Relaxed point defects in Hf3Cu4Si2 (P-62m)

Each is one defect in a periodic cell, named by the atoms that it adds and removes. Nearby atoms may have rearranged, and its site needn't be the most stable one. Unless it was free, the lattice is the bulk crystal's, which may come from another functional.

One interstitial He atom (Cu24HeHf18Si12), relaxed in r2SCAN with the lattice free:
55
Lattice="6.2895 0.0041 7.9342 -3.1419 5.4327 7.9347 -3.1491 -5.4371 7.9348" pbc="T T T"
Hf -1.312 -2.248 3.997
Cu -0.021 0.005 3.981
Hf 2.567 0.015 3.984
Hf -1.305 2.26 3.981
Cu 0.767 -1.336 5.957
Cu -1.553 0.009 5.957
Cu 0.776 1.346 5.961
Cu 0.003 0.014 7.942
Hf -1.313 -2.216 7.952
Hf 2.604 -0.006 7.952
Cu 6.173 0.004 7.953
Hf -1.302 2.254 7.951
Cu -2.39 -4.083 9.936
Si -0.006 -3.623 9.916
Si -3.159 -1.8 9.937
Si 3.142 -1.804 9.944
Cu 0.775 -1.341 9.923
Cu -1.553 0.007 9.932
Cu 4.716 0.008 9.948
Cu 0.782 1.352 9.917
Si -3.154 1.818 9.942
Si 3.147 1.817 9.933
Si -0.027 3.629 9.945
Cu -2.4 4.098 9.934
Hf 1.833 -3.171 11.925
Hf -1.305 -2.231 11.916
Hf -3.697 0.011 11.917
Cu 0.033 0.005 11.873
Hf 2.608 0.013 11.917
Hf -1.303 2.251 11.914
Hf 1.84 3.204 11.905
Cu -1.531 0.032 13.729
Cu 1.564 -5.427 13.889
Cu 3.903 -4.073 13.925
Si -0.007 -3.622 13.897
Si -3.17 -1.814 13.891
Si 3.131 -1.793 13.901
Cu 0.75 -1.331 13.901
Cu 0.769 1.351 13.877
Si -3.145 1.809 13.926
Si 3.139 1.823 13.893
Si -0.005 3.632 13.889
Cu 3.898 4.098 13.914
Hf 1.832 -3.164 15.886
Hf -1.29 -2.311 15.885
He -2.032 -0.483 15.889
Hf -3.896 0.033 15.887
Cu 0.135 0.036 15.885
Hf 2.671 0.018 15.882
Hf -1.292 2.301 15.883
Hf 1.827 3.17 15.883
Cu 0.748 -1.329 17.869
Cu 0.766 1.35 17.886
Cu -1.538 0.037 18.046
Cu 0.025 0.013 19.897

One interstitial C atom (CCu36Hf27Si18), relaxed in r2SCAN with the lattice free:
82
Lattice="9.4529 5.4132 0 0 10.8263 0 0 0 11.9036" pbc="T T T"
Hf 1.858 3.165 0.002
Cu 3.131 5.418 0.002
Hf 5.731 5.418 0.002
Cu 9.385 5.418 0.002
Hf 1.858 7.672 0.002
Hf 8.128 7.698 0.002
Hf 4.952 8.652 0.002
Hf 2.542 10.832 0.002
C 4.683 10.832 0.002
Cu 6.587 10.832 0.002
Hf 9.093 10.832 0.002
Hf 4.952 13.011 0.002
Hf 8.128 13.966 0.002
Cu 0.748 1.334 1.996
Si 3.095 1.848 2.018
Si 0.021 3.602 1.999
Cu 3.932 4.093 1.994
Cu 1.622 5.418 2.023
Cu 7.877 5.418 1.993
Cu 3.932 6.743 1.994
Si 0.021 7.235 1.999
Si 6.294 7.234 1.976
Si 3.095 8.989 2.018
Cu 0.748 9.503 1.996
Cu 7.115 9.491 2.029
Cu 7.115 12.172 2.029
Si 6.294 14.429 1.976
Cu 4.727 10.832 2.05
Hf 1.84 3.188 4.002
Cu 3.156 5.418 3.985
Hf 5.743 5.418 3.963
Cu 9.444 5.418 3.975
Hf 1.84 7.649 4.002
Hf 8.132 7.648 3.97
Hf 4.99 8.604 3.965
Hf 2.583 10.832 3.966
Cu 6.32 10.832 3.976
Hf 8.921 10.832 3.962
Hf 4.99 13.059 3.965
Hf 8.132 14.015 3.97
Cu 0.768 1.338 5.954
Si 3.145 1.803 5.954
Si 6.291 3.609 5.954
Cu 3.931 4.081 5.954
Cu 1.585 5.418 5.954
Cu 7.882 5.418 5.954
Cu 3.931 6.756 5.954
Si 6.291 7.227 5.954
Si 3.145 9.034 5.954
Si 9.431 9.026 5.954
Cu 0.768 9.499 5.954
Cu 7.071 9.497 5.954
Cu 4.744 10.832 5.954
Cu 7.071 12.166 5.954
Si 9.431 12.637 5.954
Hf 1.84 3.188 7.905
Cu 3.156 5.418 7.923
Hf 5.743 5.418 7.944
Cu 9.444 5.418 7.933
Hf 1.84 7.649 7.905
Hf 8.132 7.648 7.937
Hf 4.99 8.604 7.943
Hf 2.583 10.832 7.942
Cu 6.32 10.832 7.932
Hf 8.921 10.832 7.946
Hf 4.99 13.059 7.943
Hf 8.132 14.015 7.937
Cu 0.748 1.334 9.912
Si 3.095 1.848 9.889
Si 0.021 3.602 9.909
Cu 3.932 4.093 9.914
Cu 1.622 5.418 9.884
Cu 7.877 5.418 9.914
Cu 3.932 6.743 9.914
Si 0.021 7.235 9.909
Si 6.294 7.234 9.931
Si 3.095 8.989 9.889
Cu 0.748 9.503 9.912
Cu 7.115 9.491 9.878
Cu 4.727 10.832 9.857
Cu 7.115 12.172 9.878
Si 6.294 14.429 9.931

One interstitial B atom (BCu36Hf27Si18), relaxed in r2SCAN with the lattice free:
82
Lattice="9.4524 5.4197 0 0 10.8394 0 0 0 11.9018" pbc="T T T"
Hf 1.849 3.187 0.002
Cu 3.153 5.425 0.002
Hf 5.754 5.425 0.002
Cu 9.342 5.425 0.002
Hf 1.849 7.663 0.002
Hf 8.133 7.715 0.002
Hf 4.953 8.574 0.002
Hf 2.454 10.845 0.002
B 4.686 10.845 0.002
Cu 6.597 10.845 0.002
Hf 9.11 10.845 0.002
Hf 4.953 13.115 0.002
Hf 8.133 13.974 0.002
Cu 0.747 1.338 1.996
Si 3.106 1.835 1.993
Si 0.02 3.613 2.002
Si 6.301 3.612 1.987
Cu 3.93 4.097 2.007
Cu 1.626 5.425 2.029
Cu 7.877 5.425 2.005
Cu 3.93 6.753 2.007
Si 0.02 7.237 2.002
Si 6.301 7.238 1.987
Si 3.106 9.015 1.993
Cu 0.747 9.512 1.996
Cu 7.104 9.503 2.023
Cu 4.729 10.845 2.042
Cu 7.104 12.187 2.023
Hf 1.843 3.19 3.997
Cu 3.156 5.425 3.989
Hf 5.744 5.425 3.971
Cu 9.438 5.425 3.977
Hf 1.843 7.66 3.997
Hf 8.135 7.665 3.974
Hf 4.986 8.618 3.96
Hf 2.577 10.845 3.965
Cu 6.323 10.845 3.977
Hf 8.926 10.845 3.962
Hf 4.986 13.071 3.96
Hf 8.135 14.024 3.974
Cu 0.767 1.34 5.953
Si 6.29 3.608 5.953
Cu 3.931 4.08 5.953
Cu 1.587 5.425 5.953
Cu 7.88 5.425 5.953
Cu 3.931 6.769 5.953
Si 6.29 7.242 5.953
Si 3.146 9.048 5.953
Si 9.435 9.04 5.953
Cu 0.767 9.51 5.953
Cu 7.072 9.51 5.953
Cu 4.745 10.845 5.953
Cu 7.072 12.179 5.953
Si 3.146 12.641 5.953
Si 9.435 12.649 5.953
Hf 1.843 3.19 7.908
Cu 3.156 5.425 7.916
Hf 5.744 5.425 7.935
Cu 9.438 5.425 7.929
Hf 1.843 7.66 7.908
Hf 8.135 7.665 7.932
Hf 4.986 8.618 7.945
Hf 2.577 10.845 7.941
Cu 6.323 10.845 7.929
Hf 8.926 10.845 7.944
Hf 4.986 13.071 7.945
Hf 8.135 14.024 7.932
Cu 0.747 1.338 9.91
Si 3.106 1.835 9.912
Si 0.02 3.613 9.904
Si 6.301 3.612 9.918
Cu 3.93 4.097 9.899
Cu 1.626 5.425 9.877
Cu 7.877 5.425 9.901
Cu 3.93 6.753 9.899
Si 0.02 7.237 9.904
Si 6.301 7.238 9.918
Si 3.106 9.015 9.912
Cu 0.747 9.512 9.91
Cu 7.104 9.503 9.883
Cu 4.729 10.845 9.864
Cu 7.104 12.187 9.883

One interstitial Ni atom (Cu36Hf27NiSi18), relaxed in r2SCAN with the lattice free:
82
Lattice="9.426 5.4124 0 -0.0258 10.8693 0 0 0 11.9529" pbc="T T T"
Cu 3.086 5.342 0.041
Hf 8.878 10.853 0.013
Hf 4.962 13.114 0.013
Cu 0.762 1.317 1.984
Ni 2.215 3.833 1.984
Cu 4.34 4.259 1.984
Cu 7.907 5.451 1.984
Cu 1.521 5.887 1.984
Cu 3.921 6.789 1.984
Si 6.265 7.231 1.984
Si 3.132 9.04 1.984
Si 9.398 8.995 1.984
Cu 7.037 9.516 1.984
Cu 0.77 9.572 1.984
Cu 4.725 10.851 1.984
Cu 7.028 12.17 1.984
Si 3.093 12.635 1.984
Si 9.302 12.788 1.984
Si 6.426 14.448 1.984
Cu 3.086 5.342 3.926
Cu 0.022 0.036 4.002
Hf 5.754 5.416 4.001
Hf 1.816 7.69 4.001
Hf 8.086 7.66 3.991
Hf 4.97 8.606 3.982
Hf 2.594 10.831 3.991
Cu 6.269 10.855 3.976
Hf 8.878 10.853 3.954
Hf 4.962 13.114 3.954
Hf 8.123 14.067 4.043
Hf 1.746 3.022 4.182
Cu 3.886 6.728 5.943
Cu 0.749 1.294 6.042
Cu 3.9 4.056 5.965
Cu 1.565 5.404 5.965
Cu 7.859 5.408 5.984
Si 6.253 7.22 5.975
Si 3.129 9.023 5.975
Si 9.351 9.04 6.009
Cu 0.756 9.508 5.984
Cu 7.017 9.504 5.973
Cu 4.725 10.828 5.973
Cu 7.034 12.181 5.966
Si 3.156 12.617 6.009
Si 9.404 12.637 5.976
Si 6.244 14.461 5.976
Hf 1.824 3.156 7.96
Cu 3.122 5.404 7.96
Hf 5.71 5.4 7.96
Hf 1.824 7.644 7.96
Hf 8.086 7.628 7.96
Hf 4.961 8.59 7.96
Hf 2.565 10.815 7.96
Cu 6.26 10.839 7.96
Hf 8.845 10.846 7.96
Hf 4.973 13.082 7.96
Hf 8.097 14.022 7.96
Cu 9.383 16.248 7.96
Cu 0.749 1.294 9.878
Cu 7.859 5.408 9.937
Si 6.253 7.22 9.945
Si 3.129 9.023 9.945
Si 9.351 9.04 9.911
Cu 0.756 9.508 9.937
Cu 7.017 9.504 9.947
Cu 4.725 10.828 9.947
Si 3.156 12.617 9.911
Si 9.404 12.637 9.945
Si 6.244 14.461 9.945
Cu 3.9 4.056 9.956
Cu 1.565 5.404 9.956
Cu 3.886 6.728 9.978
Cu 7.034 12.181 9.954
Hf 1.746 3.022 11.739
Cu 0.022 0.036 11.919
Hf 5.754 5.416 11.92
Hf 1.816 7.69 11.92
Hf 8.086 7.66 11.929
Hf 4.97 8.606 11.938
Hf 2.594 10.831 11.929
Cu 6.269 10.855 11.944
Hf 8.123 14.067 11.878

One interstitial N atom (Cu36Hf27NSi18), relaxed in r2SCAN with the lattice free:
82
Lattice="9.4547 5.4126 0 0 10.8251 0 0 0 11.8948" pbc="T T T"
Hf 1.862 3.153 0.002
Cu 3.12 5.418 0.002
Hf 5.724 5.418 0.002
Cu 9.4 5.418 0.002
Hf 1.862 7.683 0.002
Hf 8.126 7.692 0.002
Hf 4.961 8.692 0.002
Hf 2.566 10.83 0.002
N 4.677 10.83 0.002
Cu 6.613 10.83 0.002
Hf 9.093 10.83 0.002
Hf 4.961 12.968 0.002
Hf 8.126 13.968 0.002
Cu 0.751 1.332 1.991
Si 3.094 1.852 2.027
Si 0.018 3.598 1.995
Cu 3.934 4.09 1.981
Cu 1.617 5.418 2.016
Cu 7.875 5.418 1.987
Cu 3.934 6.745 1.981
Si 0.018 7.237 1.995
Si 6.29 7.236 1.969
Si 3.094 8.984 2.027
Cu 0.751 9.503 1.991
Cu 7.117 9.489 2.032
Cu 7.117 12.171 2.032
Si 6.29 14.425 1.969
Cu 4.722 10.83 2.082
Hf 1.838 3.19 3.999
Cu 3.156 5.418 3.976
Hf 5.744 5.418 3.955
Cu 9.446 5.418 3.97
Hf 1.838 7.646 3.999
Hf 8.135 7.644 3.965
Hf 4.993 8.601 3.963
Hf 2.582 10.83 3.966
Cu 6.325 10.83 3.977
Hf 8.922 10.83 3.96
Hf 4.993 13.059 3.963
Hf 8.135 14.017 3.965
Cu 0.769 1.337 5.949
Si 3.146 1.806 5.949
Si 6.292 3.613 5.949
Cu 3.931 4.083 5.949
Cu 1.583 5.418 5.949
Cu 7.883 5.418 5.949
Cu 3.931 6.753 5.949
Si 6.292 7.222 5.949
Si 3.146 9.03 5.949
Si 9.431 9.022 5.949
Cu 0.769 9.498 5.949
Cu 7.073 9.492 5.949
Cu 4.743 10.83 5.949
Cu 7.073 12.169 5.949
Si 9.431 12.638 5.949
Hf 1.838 3.19 7.9
Cu 3.156 5.418 7.923
Hf 5.744 5.418 7.943
Cu 9.446 5.418 7.929
Hf 1.838 7.646 7.9
Hf 8.135 7.644 7.934
Hf 4.993 8.601 7.936
Hf 2.582 10.83 7.932
Cu 6.325 10.83 7.922
Hf 8.922 10.83 7.939
Hf 4.993 13.059 7.936
Hf 8.135 14.017 7.934
Cu 4.722 10.83 9.816
Cu 0.751 1.332 9.908
Si 3.094 1.852 9.872
Si 0.018 3.598 9.904
Cu 3.934 4.09 9.918
Cu 1.617 5.418 9.883
Cu 7.875 5.418 9.911
Cu 3.934 6.745 9.918
Si 0.018 7.237 9.904
Si 6.29 7.236 9.93
Si 3.094 8.984 9.872
Cu 0.751 9.503 9.908
Cu 7.117 9.489 9.867
Cu 7.116 12.171 9.867
Si 6.29 14.425 9.93

One interstitial H atom (Cu36HHf27Si18), relaxed in r2SCAN with the lattice free:
82
Lattice="9.4109 5.419 0.0005 0 10.838 0 0.0006 0 11.8867" pbc="T T T"
Cu 1.599 5.415 1.923
Cu 0.785 1.333 1.971
Cu 3.927 4.076 1.959
Cu 7.878 5.415 1.96
Cu 3.927 6.754 1.959
Si 6.286 7.225 1.963
Si 3.142 9.024 1.97
Si 9.403 9.02 1.962
Cu 0.785 9.497 1.971
Cu 7.048 9.5 1.967
Cu 4.726 10.834 1.963
Cu 7.048 12.169 1.967
Si 3.142 12.645 1.97
Si 9.403 12.648 1.962
Si 6.286 14.443 1.963
Hf 1.84 3.186 3.947
H 1.532 5.415 3.867
Hf 5.806 5.415 3.948
Hf 1.84 7.645 3.947
Hf 8.122 7.656 3.949
Hf 4.98 8.582 3.948
Cu 0.006 10.834 3.948
Hf 2.603 10.834 3.948
Cu 6.248 10.834 3.948
Hf 8.824 10.834 3.947
Hf 4.98 13.086 3.948
Hf 8.122 14.013 3.949
Cu 3.268 5.415 3.952
Cu 0.785 1.335 5.924
Cu 3.925 4.077 5.939
Cu 7.878 5.415 5.937
Cu 3.925 6.754 5.939
Si 6.285 7.225 5.933
Si 3.141 9.024 5.926
Si 9.409 9.026 5.931
Cu 0.785 9.496 5.924
Cu 7.05 9.5 5.928
Cu 4.726 10.834 5.933
Cu 7.05 12.169 5.928
Si 3.141 12.644 5.926
Si 9.409 12.643 5.931
Si 6.285 14.443 5.933
Cu 1.602 5.415 5.978
Hf 1.848 3.181 7.907
Cu 3.159 5.415 7.921
Hf 5.745 5.415 7.912
Hf 1.848 7.65 7.907
Hf 8.124 7.654 7.914
Hf 4.983 8.596 7.909
Cu 0.012 10.834 7.91
Hf 2.599 10.834 7.908
Cu 6.281 10.834 7.911
Hf 8.871 10.834 7.909
Hf 4.983 13.073 7.909
Hf 8.124 14.014 7.914
Cu 0.785 1.332 9.891
Si 0.008 3.61 9.891
Cu 3.922 4.078 9.892
Cu 1.598 5.415 9.894
Cu 7.873 5.415 9.891
Cu 3.922 6.753 9.892
Si 0.008 7.22 9.891
Si 6.281 7.225 9.891
Si 3.144 9.026 9.891
Cu 0.785 9.498 9.891
Cu 7.056 9.5 9.891
Cu 4.732 10.834 9.891
Cu 7.056 12.169 9.891
Si 3.144 12.642 9.891
Si 6.281 14.443 9.891
Hf 1.848 3.18 11.877
Cu 3.16 5.415 11.866
Hf 5.746 5.415 11.871
Hf 1.848 7.65 11.877
Hf 8.123 7.653 11.867
Hf 4.984 8.596 11.873
Cu 0.013 10.834 11.872
Hf 2.6 10.834 11.875
Cu 6.281 10.834 11.872
Hf 8.871 10.834 11.876
Hf 4.984 13.073 11.873
Hf 8.123 14.016 11.867

One interstitial F atom (Cu36FHf27Si18), relaxed in r2SCAN with the lattice free:
82
Lattice="-9.3855 -5.4187 0 9.4236 -5.4847 0 0 0 11.9144" pbc="T T T"
Cu 0.797 -9.558 1.976
Si 0.039 -7.274 1.976
Si -6.242 -7.242 1.991
Cu -2.325 -6.821 1.989
Cu -4.645 -5.46 1.982
Cu 1.605 -5.451 2.024
Cu 7.87 -5.475 1.976
Cu -2.344 -4.132 1.982
Cu 3.909 -4.121 2.024
Si -6.256 -3.652 2.012
Si 6.271 -3.677 1.976
Si -0.002 -3.639 1.991
Si -3.104 -1.832 2.012
Cu 0.763 -1.333 2.004
Cu 3.94 -6.835 2.353
Cu 0.027 -10.895 3.969
Hf -1.27 -8.648 3.959
Hf -4.409 -7.703 3.964
Hf 1.868 -7.712 3.977
Cu -3.101 -5.477 3.968
Hf -0.519 -5.457 3.964
Hf 5.735 -5.479 3.977
Hf -6.804 -5.433 3.974
Cu 3.106 -5.391 4.039
Hf -4.389 -3.245 3.987
Hf 1.821 -3.165 3.971
Hf -1.287 -2.248 3.974
Cu 0.794 -9.561 5.952
Si -3.104 -9.073 5.952
Si 0.015 -7.273 5.952
Si -6.241 -7.244 5.952
Cu -2.336 -6.801 5.952
Cu 3.933 -6.822 5.952
Cu 1.57 -5.453 5.952
Cu 7.873 -5.474 5.952
Cu -4.658 -5.446 5.952
Cu -2.35 -4.113 5.952
Cu 3.928 -4.091 5.952
Si -6.26 -3.627 5.952
Si -0.001 -3.641 5.952
Si -3.124 -1.816 5.952
Cu 0.77 -1.345 5.952
Cu 0.027 -10.895 7.936
Hf -1.27 -8.648 7.945
Hf -4.409 -7.703 7.941
Hf 1.868 -7.712 7.928
Cu -3.101 -5.477 7.936
Hf -0.519 -5.457 7.941
Hf 5.735 -5.479 7.928
Hf -6.804 -5.433 7.93
Cu 3.106 -5.391 7.865
Hf -4.389 -3.245 7.918
Hf 1.821 -3.165 7.934
Hf -1.287 -2.248 7.93
Cu 3.94 -6.835 9.552
Cu 0.797 -9.558 9.929
Si 0.039 -7.274 9.928
Si -6.242 -7.242 9.913
Cu -2.325 -6.821 9.915
Cu -4.645 -5.46 9.923
Cu 1.605 -5.451 9.88
Cu 7.87 -5.475 9.929
Cu -2.344 -4.132 9.923
Cu 3.909 -4.121 9.88
Si -6.256 -3.652 9.893
Si 6.271 -3.677 9.928
Si -0.002 -3.639 9.913
Si -3.104 -1.832 9.893
Cu 0.763 -1.333 9.901
Hf -1.266 -8.655 11.909
Hf -4.438 -7.748 11.909
Hf 1.883 -7.722 11.909
F 4.009 -6.954 11.909
Cu -3.059 -5.549 11.909
Hf -0.466 -5.454 11.909
Hf 5.737 -5.497 11.909
Hf -6.782 -5.41 11.909
Cu 2.962 -5.141 11.909
Hf -4.332 -3.345 11.909
Hf 1.748 -3.038 11.909
Hf -1.318 -2.255 11.909
Cu 0.003 -0.016 11.909

One interstitial O atom (Cu36Hf27OSi18), relaxed in r2SCAN with the lattice free:
82
Lattice="9.4611 5.4141 0 0 10.8282 0 0 0 11.8932" pbc="T T T"
Hf 1.863 3.149 0.002
Cu 3.12 5.419 0.002
Hf 5.73 5.419 0.002
Cu 9.393 5.419 0.002
Hf 1.863 7.69 0.002
Hf 8.127 7.698 0.002
Hf 4.974 8.693 0.002
Hf 2.534 10.833 0.002
O 4.649 10.833 0.002
Cu 6.661 10.833 0.002
Hf 9.11 10.833 0.002
Hf 4.974 12.974 0.002
Hf 8.127 13.968 0.002
Cu 0.751 1.332 1.987
Si 3.101 1.846 2.028
Si 0.012 3.599 1.994
Cu 3.937 4.088 1.974
Cu 1.617 5.419 2.012
Cu 7.875 5.419 1.984
Cu 3.937 6.75 1.974
Si 0.012 7.239 1.994
Si 6.291 7.241 1.968
Si 3.101 8.992 2.028
Cu 0.751 9.507 1.987
Cu 7.112 9.496 2.034
Cu 7.112 12.17 2.034
Si 6.291 14.426 1.968
Cu 4.72 10.833 2.203
Hf 1.841 3.191 3.991
Cu 3.162 5.419 3.971
Hf 5.752 5.419 3.953
Cu 9.44 5.419 3.968
Hf 1.841 7.647 3.991
Hf 8.143 7.649 3.962
Hf 4.999 8.603 3.967
Hf 2.562 10.833 3.974
Cu 6.357 10.833 4.001
Hf 8.943 10.833 3.962
Hf 4.999 13.064 3.967
Hf 8.143 14.018 3.962
Cu 0.767 1.338 5.948
Si 3.146 1.81 5.948
Si 6.301 3.618 5.948
Cu 3.934 4.086 5.948
Cu 1.589 5.419 5.948
Cu 7.889 5.419 5.948
Cu 3.934 6.752 5.948
Si 6.301 7.221 5.948
Si 3.146 9.029 5.948
Si 9.444 9.021 5.948
Cu 0.767 9.501 5.948
Cu 7.089 9.485 5.948
Cu 4.742 10.833 5.948
Cu 7.089 12.182 5.948
Si 9.444 12.646 5.948
Hf 1.841 3.191 7.906
Cu 3.162 5.419 7.926
Hf 5.752 5.419 7.944
Cu 9.44 5.419 7.929
Hf 1.841 7.647 7.906
Hf 8.143 7.649 7.935
Hf 4.999 8.603 7.93
Hf 2.562 10.833 7.923
Cu 6.357 10.833 7.896
Hf 8.943 10.833 7.935
Hf 4.999 13.064 7.93
Hf 8.143 14.018 7.935
Cu 4.72 10.833 9.694
Cu 0.751 1.332 9.91
Si 3.101 1.846 9.869
Si 0.012 3.599 9.903
Cu 3.937 4.088 9.923
Cu 1.617 5.419 9.885
Cu 7.875 5.419 9.913
Cu 3.937 6.75 9.923
Si 0.012 7.239 9.903
Si 6.291 7.241 9.929
Si 3.101 8.992 9.869
Cu 0.751 9.507 9.91
Cu 7.112 9.496 9.863
Cu 7.112 12.17 9.863
Si 6.291 14.426 9.929

One interstitial P atom (Cu36Hf27PSi18), relaxed in r2SCAN with the lattice free:
82
Lattice="9.4863 5.4337 0 0 10.8673 0 0 0 11.9396" pbc="T T T"
Cu 1.56 5.421 1.733
Cu 0.788 1.312 1.935
Cu 3.981 4.067 1.897
Cu 7.973 5.421 1.912
Cu 3.981 6.775 1.897
Si 9.423 9.009 1.941
Cu 0.788 9.53 1.935
Cu 4.736 10.854 1.935
Si 9.423 12.7 1.941
Si 6.356 7.244 1.952
Si 3.171 9.042 1.959
Cu 7.06 9.519 1.959
Cu 7.06 12.19 1.959
Si 3.171 12.667 1.959
Si 6.356 14.465 1.952
Hf 1.799 3.015 3.964
P 1.586 5.421 3.964
Cu 3.663 5.421 3.964
Hf 6.099 5.421 3.964
Hf 8.191 7.686 3.964
Hf 1.799 7.826 3.964
Hf 4.989 8.514 3.964
Cu 0.019 10.854 3.964
Hf 2.655 10.854 3.964
Cu 6.123 10.854 3.964
Hf 8.654 10.854 3.964
Hf 4.989 13.195 3.964
Hf 8.191 14.023 3.964
Cu 0.788 1.312 5.994
Cu 3.981 4.067 6.031
Cu 7.973 5.421 6.017
Cu 3.981 6.775 6.031
Si 6.356 7.244 5.977
Si 3.171 9.042 5.97
Si 9.423 9.009 5.987
Cu 0.788 9.53 5.994
Cu 7.06 9.519 5.97
Cu 4.736 10.854 5.994
Cu 7.06 12.19 5.97
Si 3.171 12.667 5.97
Si 9.423 12.7 5.987
Si 6.356 14.465 5.977
Cu 1.56 5.421 6.195
Hf 1.842 3.181 7.948
Hf 5.801 5.421 7.939
Hf 1.842 7.661 7.948
Cu 3.205 5.421 7.986
Hf 8.176 7.653 7.983
Hf 5.01 8.605 7.958
Cu 0.017 10.854 7.976
Hf 2.615 10.854 7.956
Cu 6.296 10.854 7.958
Hf 8.883 10.854 7.955
Hf 5.01 13.104 7.958
Hf 8.176 14.056 7.983
Cu 0.79 1.335 9.934
Si 6.31 3.613 9.934
Cu 3.944 4.074 9.934
Cu 1.593 5.421 9.934
Cu 7.918 5.421 9.934
Cu 3.944 6.768 9.934
Si 6.31 7.228 9.934
Si 3.158 9.035 9.934
Si 9.479 9.051 9.934
Cu 0.79 9.506 9.934
Cu 7.094 9.512 9.934
Cu 4.747 10.854 9.934
Cu 7.094 12.197 9.934
Si 3.158 12.674 9.934
Si 9.479 12.658 9.934
Hf 1.842 3.181 11.92
Cu 3.205 5.421 11.883
Hf 5.801 5.421 11.929
Hf 1.842 7.661 11.92
Hf 8.176 7.653 11.886
Hf 5.01 8.605 11.911
Cu 0.017 10.854 11.893
Hf 2.615 10.854 11.912
Cu 6.296 10.854 11.911
Hf 8.883 10.854 11.913
Hf 5.01 13.104 11.911
Hf 8.176 14.056 11.886

One interstitial S atom (Cu36Hf27SSi18), relaxed in r2SCAN with the lattice free:
82
Lattice="9.4954 5.4342 0 0 10.8684 0 0 0 11.9267" pbc="T T T"
Cu 0.783 1.312 2.018
Cu 7.97 5.421 2.045
Si 6.354 7.249 2.007
Si 3.163 9.043 1.998
Si 9.417 9.002 2.034
Cu 0.783 9.53 2.018
Cu 7.061 9.522 1.997
Cu 4.731 10.856 2.021
Cu 7.061 12.189 1.997
Si 3.163 12.668 1.998
Si 9.417 12.709 2.034
Si 6.354 14.462 2.007
Cu 3.984 4.062 2.071
Cu 3.984 6.78 2.071
Cu 1.542 5.421 2.24
Hf 1.839 3.18 3.977
Cu 3.202 5.421 4.011
Hf 5.797 5.421 3.968
Hf 1.839 7.663 3.977
Hf 8.174 7.65 4.015
Hf 5.009 8.61 3.988
Cu 0.012 10.856 4.003
Hf 2.612 10.856 3.984
Cu 6.296 10.856 3.985
Hf 8.882 10.856 3.986
Hf 5.009 13.101 3.988
Hf 8.174 14.061 4.015
Cu 0.783 1.335 5.962
Si 3.153 1.805 5.962
Si 6.305 3.613 5.962
Cu 3.938 4.073 5.962
Cu 1.585 5.421 5.962
Cu 7.915 5.421 5.962
Cu 3.938 6.77 5.962
Si 6.305 7.23 5.962
Si 3.153 9.038 5.962
Si 9.482 9.05 5.962
Cu 0.783 9.508 5.962
Cu 7.095 9.512 5.962
Cu 4.744 10.856 5.962
Cu 7.095 12.199 5.962
Si 9.482 12.661 5.962
Hf 1.839 3.18 7.947
Cu 3.202 5.421 7.912
Hf 1.839 7.663 7.947
Hf 8.174 7.65 7.908
Hf 5.009 8.61 7.936
Cu 0.012 10.856 7.921
Hf 2.612 10.856 7.94
Cu 6.296 10.856 7.938
Hf 8.882 10.856 7.937
Hf 5.009 13.101 7.936
Hf 8.174 14.061 7.908
Hf 5.797 5.421 7.955
Cu 1.542 5.421 9.683
Cu 0.783 1.312 9.906
Cu 3.984 4.062 9.852
Cu 7.97 5.421 9.878
Cu 3.984 6.78 9.852
Si 6.354 7.249 9.917
Si 3.163 9.043 9.926
Si 9.417 9.002 9.89
Cu 0.783 9.53 9.906
Cu 7.061 9.522 9.926
Cu 4.731 10.856 9.902
Cu 7.061 12.189 9.926
Si 3.163 12.668 9.926
Si 9.417 12.71 9.89
Si 6.354 14.462 9.917
Hf 1.794 3.034 11.925
S 1.591 5.421 11.925
Cu 3.679 5.421 11.925
Hf 6.104 5.421 11.925
Hf 8.198 7.696 11.925
Hf 1.794 7.809 11.925
Hf 4.981 8.516 11.925
Cu 0.006 10.856 11.925
Hf 2.647 10.856 11.925
Cu 6.138 10.856 11.925
Hf 8.683 10.856 11.925
Hf 4.981 13.195 11.925
Hf 8.198 14.015 11.925
